Relaxed structures from a DFT study of AlCpCl adsorbed on Al-terminated Al3Ti(110)

They can include metastable forms and reference structures, such as a clean host or a free molecule. Learned potentials proposed many of the starting structures, and made any amorphous part.

A slab (Al67C5ClH5Ti18), relaxed in rev-vdW-DF2 with the first 48 atoms held:
96
Lattice="10.842 0 0 -2.7105 12.9145 0 0 0 25" pbc="T T F"
Al 1.355 2.152 6
Al 4.066 2.152 6
Al 6.776 2.152 6
Al 9.487 2.152 6
Al -1.355 6.457 6
Al 1.355 6.457 6
Al 4.066 6.457 6
Al 6.776 6.457 6
Al -1.355 10.762 6
Al 1.355 10.762 6
Al 4.066 10.762 6
Al 6.776 10.762 6
Al 0 0 7.355
Ti 2.711 0 7.355
Al 5.421 0 7.355
Ti 8.132 0 7.355
Ti 0 4.305 7.355
Al 2.71 4.305 7.355
Ti 5.421 4.305 7.355
Al 8.132 4.305 7.355
Al 0 8.61 7.355
Ti 2.711 8.61 7.355
Al 5.421 8.61 7.355
Ti 8.131 8.61 7.355
Al 1.355 2.152 8.71
Al 4.066 2.152 8.71
Al 6.776 2.152 8.71
Al 9.487 2.152 8.71
Al -1.355 6.457 8.71
Al 1.355 6.457 8.71
Al 4.066 6.457 8.71
Al 6.776 6.457 8.71
Al -1.355 10.762 8.71
Al 1.355 10.762 8.71
Al 4.066 10.762 8.71
Al 6.776 10.762 8.71
Ti 0 0 10.066
Al 2.711 0 10.066
Ti 5.421 0 10.066
Al 8.132 0 10.066
Al 0 4.305 10.066
Ti 2.71 4.305 10.066
Al 5.421 4.305 10.066
Ti 8.132 4.305 10.066
Ti 0 8.61 10.066
Al 2.711 8.61 10.066
Ti 5.421 8.61 10.066
Al 8.131 8.61 10.066
Al 1.356 2.151 11.407
Al 4.066 2.153 11.408
Al 6.774 2.158 11.408
Al 9.488 2.154 11.408
Al 1.36 6.457 11.389
Al 4.074 6.458 11.411
Al 6.779 6.46 11.403
Al 9.487 6.451 11.4
Al -1.356 10.756 11.4
Al 1.35 10.761 11.409
Al 4.063 10.763 11.385
Al 6.778 10.764 11.402
Ti 8.116 0.005 12.771
Ti 0.014 4.305 12.768
Ti 5.424 4.312 12.781
Ti 2.716 8.612 12.781
Ti 8.139 8.598 12.833
Ti -0.006 12.912 12.784
Al 0.024 8.586 12.927
Al 5.412 8.652 12.949
Al 5.406 0.021 12.957
Al 2.721 4.293 12.953
Al 8.144 4.324 12.951
Al 8.123 12.903 12.975
Al 1.388 6.442 14.023
Al -1.322 10.771 14.026
Al 4.016 10.788 14.022
Al 9.483 2.149 14.058
Al 1.347 2.159 14.058
Al 4.067 2.159 14.065
Al 6.781 2.158 14.06
Al -1.302 6.425 14.099
Al 6.752 6.445 14.062
Al 4.068 6.461 14.06
Al 1.35 10.762 14.063
Al 6.701 10.857 14.116
Al 8.011 8.704 15.411
H 9.583 4.772 16.27
Cl 6.783 10.395 16.513
C 9.083 5.699 16.55
H 6.941 5.056 16.709
C 7.686 5.843 16.806
C -1.128 6.923 16.833
H -0.059 7.127 16.794
C 8.712 7.862 17.249
C 7.451 7.148 17.257
H 6.496 7.554 17.587
H 8.916 8.774 17.813

A slab (Al67C5ClH5Ti18), relaxed in rev-vdW-DF2 with the first 48 atoms held:
96
Lattice="10.842 0 0 -2.7105 12.9145 0 0 0 25" pbc="T T F"
Al 1.355 2.152 6
Al 4.066 2.152 6
Al 6.776 2.152 6
Al 9.487 2.152 6
Al -1.355 6.457 6
Al 1.355 6.457 6
Al 4.066 6.457 6
Al 6.776 6.457 6
Al -1.355 10.762 6
Al 1.355 10.762 6
Al 4.066 10.762 6
Al 6.776 10.762 6
Al 0 0 7.355
Ti 2.711 0 7.355
Al 5.421 0 7.355
Ti 8.132 0 7.355
Ti 0 4.305 7.355
Al 2.71 4.305 7.355
Ti 5.421 4.305 7.355
Al 8.132 4.305 7.355
Al 0 8.61 7.355
Ti 2.711 8.61 7.355
Al 5.421 8.61 7.355
Ti 8.131 8.61 7.355
Al 1.355 2.152 8.71
Al 4.066 2.152 8.71
Al 6.776 2.152 8.71
Al 9.487 2.152 8.71
Al -1.355 6.457 8.71
Al 1.355 6.457 8.71
Al 4.066 6.457 8.71
Al 6.776 6.457 8.71
Al -1.355 10.762 8.71
Al 1.355 10.762 8.71
Al 4.066 10.762 8.71
Al 6.776 10.762 8.71
Ti 0 0 10.066
Al 2.711 0 10.066
Ti 5.421 0 10.066
Al 8.132 0 10.066
Al 0 4.305 10.066
Ti 2.71 4.305 10.066
Al 5.421 4.305 10.066
Ti 8.132 4.305 10.066
Ti 0 8.61 10.066
Al 2.711 8.61 10.066
Ti 5.421 8.61 10.066
Al 8.131 8.61 10.066
Al 4.064 2.146 11.4
Al 1.356 2.154 11.402
Al 6.771 2.151 11.409
Al 9.483 2.153 11.385
Al 1.356 6.458 11.407
Al 4.065 6.456 11.407
Al 6.775 6.458 11.408
Al 9.483 6.462 11.408
Al -1.354 10.764 11.404
Al 1.354 10.755 11.399
Al 4.069 10.761 11.392
Al 6.783 10.762 11.41
Ti 8.134 0.002 12.781
Ti -0.018 4.31 12.771
Ti 5.413 4.302 12.785
Ti 2.721 8.609 12.768
Ti 8.13 8.617 12.779
Ti 0.005 12.901 12.834
Al 0.009 8.627 12.946
Al 2.733 12.892 12.926
Al 10.831 0.041 12.952
Al 2.7 4.292 12.975
Al 8.115 4.325 12.957
Al 5.428 8.598 12.952
Al 4.096 2.159 14.027
Al 9.435 2.177 14.022
Al 4.092 10.747 14.028
Al 1.278 2.249 14.116
Al 6.769 2.152 14.063
Al -1.354 6.463 14.059
Al 1.349 6.452 14.057
Al 4.055 6.464 14.058
Al 6.775 6.464 14.064
Al -1.384 10.743 14.067
Al 1.403 10.73 14.094
Al 6.773 10.764 14.058
Al 2.576 0.092 15.409
H 1.332 9.016 16.254
Cl 1.367 1.794 16.515
C 0.844 9.947 16.538
H -1.314 9.341 16.645
C -0.557 10.116 16.758
C 1.49 11.155 16.847
H 2.564 11.336 16.838
C -0.778 11.421 17.216
C 0.495 12.111 17.247
H -1.733 11.844 17.526
H 3.412 0.093 17.833

A slab (Al67C5ClH5Ti18), relaxed in rev-vdW-DF2 with the first 48 atoms held:
96
Lattice="10.842 0 0 -2.7105 12.9145 0 0 0 25" pbc="T T F"
Al 1.355 2.152 6
Al 4.066 2.152 6
Al 6.776 2.152 6
Al 9.487 2.152 6
Al -1.355 6.457 6
Al 1.355 6.457 6
Al 4.066 6.457 6
Al 6.776 6.457 6
Al -1.355 10.762 6
Al 1.355 10.762 6
Al 4.066 10.762 6
Al 6.776 10.762 6
Al 0 0 7.355
Ti 2.711 0 7.355
Al 5.421 0 7.355
Ti 8.132 0 7.355
Ti 0 4.305 7.355
Al 2.71 4.305 7.355
Ti 5.421 4.305 7.355
Al 8.132 4.305 7.355
Al 0 8.61 7.355
Ti 2.711 8.61 7.355
Al 5.421 8.61 7.355
Ti 8.131 8.61 7.355
Al 1.355 2.152 8.71
Al 4.066 2.152 8.71
Al 6.776 2.152 8.71
Al 9.487 2.152 8.71
Al -1.355 6.457 8.71
Al 1.355 6.457 8.71
Al 4.066 6.457 8.71
Al 6.776 6.457 8.71
Al -1.355 10.762 8.71
Al 1.355 10.762 8.71
Al 4.066 10.762 8.71
Al 6.776 10.762 8.71
Ti 0 0 10.066
Al 2.711 0 10.066
Ti 5.421 0 10.066
Al 8.132 0 10.066
Al 0 4.305 10.066
Ti 2.71 4.305 10.066
Al 5.421 4.305 10.066
Ti 8.132 4.305 10.066
Ti 0 8.61 10.066
Al 2.711 8.61 10.066
Ti 5.421 8.61 10.066
Al 8.131 8.61 10.066
Al 1.358 2.147 11.408
Al 4.066 2.152 11.408
Al 6.776 2.154 11.407
Al 9.486 2.151 11.408
Al 1.359 6.457 11.384
Al 4.071 6.459 11.409
Al 6.777 6.464 11.401
Al 9.485 6.456 11.402
Al -1.358 10.76 11.403
Al 1.347 10.762 11.411
Al 4.061 10.763 11.39
Al 6.777 10.769 11.4
Ti 8.118 0.001 12.768
Ti 0.017 4.3 12.771
Ti 5.428 4.308 12.785
Ti 2.706 8.608 12.781
Ti 8.126 8.623 12.834
Ti -0.001 12.907 12.78
Al 0.01 8.568 12.949
Al 5.398 8.633 12.927
Al 8.12 12.897 12.949
Al 5.412 0.012 12.952
Al 2.726 4.284 12.957
Al 8.141 4.318 12.976
Al 1.407 6.432 14.021
Al 6.746 6.451 14.028
Al 4.035 10.777 14.024
Al 1.352 2.148 14.059
Al 4.066 2.146 14.065
Al 6.786 2.146 14.058
Al 9.492 2.157 14.058
Al -1.278 6.362 14.117
Al 4.073 6.458 14.063
Al -1.329 10.778 14.063
Al 1.354 10.76 14.06
Al 6.724 10.795 14.098
Al 8.265 8.52 15.412
H 6.648 12.442 16.266
Cl -1.34 6.836 16.513
C 7.17 11.526 16.543
H -1.541 12.217 16.668
H 5.504 10.065 16.821
C 6.569 10.292 16.846
C -2.268 11.414 16.78
C -1.999 10.117 17.235
C 7.597 9.378 17.253
H -1.031 9.732 17.552
H 7.42 8.469 17.832

A slab (Al67C5ClH5Ti18), relaxed in rev-vdW-DF2 with the first 48 atoms held:
96
Lattice="10.842 0 0 -2.7105 12.9145 0 0 0 25" pbc="T T F"
Al 1.355 2.152 6
Al 4.066 2.152 6
Al 6.776 2.152 6
Al 9.487 2.152 6
Al -1.355 6.457 6
Al 1.355 6.457 6
Al 4.066 6.457 6
Al 6.776 6.457 6
Al -1.355 10.762 6
Al 1.355 10.762 6
Al 4.066 10.762 6
Al 6.776 10.762 6
Al 0 0 7.355
Ti 2.711 0 7.355
Al 5.421 0 7.355
Ti 8.132 0 7.355
Ti 0 4.305 7.355
Al 2.71 4.305 7.355
Ti 5.421 4.305 7.355
Al 8.132 4.305 7.355
Al 0 8.61 7.355
Ti 2.711 8.61 7.355
Al 5.421 8.61 7.355
Ti 8.131 8.61 7.355
Al 1.355 2.152 8.71
Al 4.066 2.152 8.71
Al 6.776 2.152 8.71
Al 9.487 2.152 8.71
Al -1.355 6.457 8.71
Al 1.355 6.457 8.71
Al 4.066 6.457 8.71
Al 6.776 6.457 8.71
Al -1.355 10.762 8.71
Al 1.355 10.762 8.71
Al 4.066 10.762 8.71
Al 6.776 10.762 8.71
Ti 0 0 10.066
Al 2.711 0 10.066
Ti 5.421 0 10.066
Al 8.132 0 10.066
Al 0 4.305 10.066
Ti 2.71 4.305 10.066
Al 5.421 4.305 10.066
Ti 8.132 4.305 10.066
Ti 0 8.61 10.066
Al 2.711 8.61 10.066
Ti 5.421 8.61 10.066
Al 8.131 8.61 10.066
Al 1.357 2.154 11.412
Al 4.068 2.153 11.409
Al 6.777 2.15 11.407
Al 9.487 2.152 11.409
Al 6.781 6.445 11.421
Al -1.352 6.457 11.385
Al 1.351 6.464 11.407
Al 4.058 6.451 11.427
Al -1.349 10.758 11.4
Al 1.347 10.76 11.383
Al 4.056 10.78 11.404
Al 6.789 10.771 11.414
Al 5.398 8.657 12.742
Ti 8.137 -0.001 12.775
Ti 0.007 4.309 12.782
Ti 5.422 4.293 12.765
Ti 2.705 8.624 12.784
Ti 8.121 8.594 12.817
Ti 0 12.913 12.776
Al 0.008 0.027 12.961
Al 5.42 0.013 12.973
Al 2.716 4.292 12.982
Al 8.136 4.286 12.954
Al -0.005 8.609 12.954
Al -1.328 6.444 14.018
Al -1.356 10.779 14.046
Al 1.336 10.765 14.016
Al 6.782 2.143 14.061
Al 9.493 2.144 14.068
Al 1.359 2.152 14.072
Al 4.066 2.157 14.066
Al 6.787 6.372 14.125
Al 1.378 6.46 14.054
Al 4.091 6.453 14.102
Al 4.061 10.821 14.142
Al 6.783 10.796 14.064
Al 5.516 8.589 15.325
Cl 4.149 10.182 16.481
H 6.936 4.476 16.55
C 6.441 5.422 16.768
H 8.131 6.864 16.799
C 7.062 6.665 16.857
H 4.302 4.791 17.022
C 5.045 5.587 17.036
C 6.052 7.666 17.147
C 4.802 6.926 17.3
H 3.845 7.37 17.57
H 6.278 8.56 17.737

A slab (Al67C5ClH5Ti18), relaxed in rev-vdW-DF2 with the first 48 atoms held:
96
Lattice="10.842 0 0 -2.7105 12.9145 0 0 0 25" pbc="T T F"
Al 1.355 2.152 6
Al 4.066 2.152 6
Al 6.776 2.152 6
Al 9.487 2.152 6
Al -1.355 6.457 6
Al 1.355 6.457 6
Al 4.066 6.457 6
Al 6.776 6.457 6
Al -1.355 10.762 6
Al 1.355 10.762 6
Al 4.066 10.762 6
Al 6.776 10.762 6
Al 0 0 7.355
Ti 2.711 0 7.355
Al 5.421 0 7.355
Ti 8.132 0 7.355
Ti 0 4.305 7.355
Al 2.71 4.305 7.355
Ti 5.421 4.305 7.355
Al 8.132 4.305 7.355
Al 0 8.61 7.355
Ti 2.711 8.61 7.355
Al 5.421 8.61 7.355
Ti 8.131 8.61 7.355
Al 1.355 2.152 8.71
Al 4.066 2.152 8.71
Al 6.776 2.152 8.71
Al 9.487 2.152 8.71
Al -1.355 6.457 8.71
Al 1.355 6.457 8.71
Al 4.066 6.457 8.71
Al 6.776 6.457 8.71
Al -1.355 10.762 8.71
Al 1.355 10.762 8.71
Al 4.066 10.762 8.71
Al 6.776 10.762 8.71
Ti 0 0 10.066
Al 2.711 0 10.066
Ti 5.421 0 10.066
Al 8.132 0 10.066
Al 0 4.305 10.066
Ti 2.71 4.305 10.066
Al 5.421 4.305 10.066
Ti 8.132 4.305 10.066
Ti 0 8.61 10.066
Al 2.711 8.61 10.066
Ti 5.421 8.61 10.066
Al 8.131 8.61 10.066
Al 1.361 2.154 11.409
Al 4.067 2.159 11.4
Al 6.775 2.151 11.402
Al 9.49 2.152 11.385
Al 1.352 6.459 11.392
Al 4.067 6.464 11.399
Al 6.775 6.455 11.403
Al 9.48 6.457 11.41
Al -1.354 10.761 11.408
Al 1.356 10.764 11.407
Al 4.065 10.761 11.407
Al 6.779 10.757 11.408
Ti 2.718 0.003 12.785
Ti -0.003 4.303 12.781
Ti 5.416 4.318 12.834
Ti 2.699 8.611 12.768
Ti 8.132 8.603 12.779
Ti 5.439 12.91 12.771
Al 2.688 4.328 12.926
Al 5.412 8.592 12.947
Al 5.431 0.013 12.975
Al 8.142 4.264 12.952
Al -0.007 8.621 12.952
Al -2.694 12.894 12.957
Al 4.035 2.146 14.027
Al 9.538 2.127 14.023
Al 1.328 6.473 14.028
Al 6.853 2.056 14.116
Al 1.362 2.153 14.063
Al -1.353 6.455 14.058
Al 4.017 6.49 14.094
Al 6.805 6.476 14.067
Al -1.354 10.755 14.064
Al 1.366 10.756 14.058
Al 4.072 10.768 14.057
Al 6.775 10.757 14.06
Al 5.552 4.213 15.409
H 4.09 8.204 16.255
Cl 6.76 2.51 16.515
C 4.574 7.27 16.54
H 6.733 7.87 16.652
H 2.849 5.886 16.835
C 3.923 6.064 16.846
C 5.974 7.097 16.763
C 4.914 5.105 17.247
C 6.189 5.79 17.221
H 7.143 5.366 17.532
H 4.703 4.207 17.83
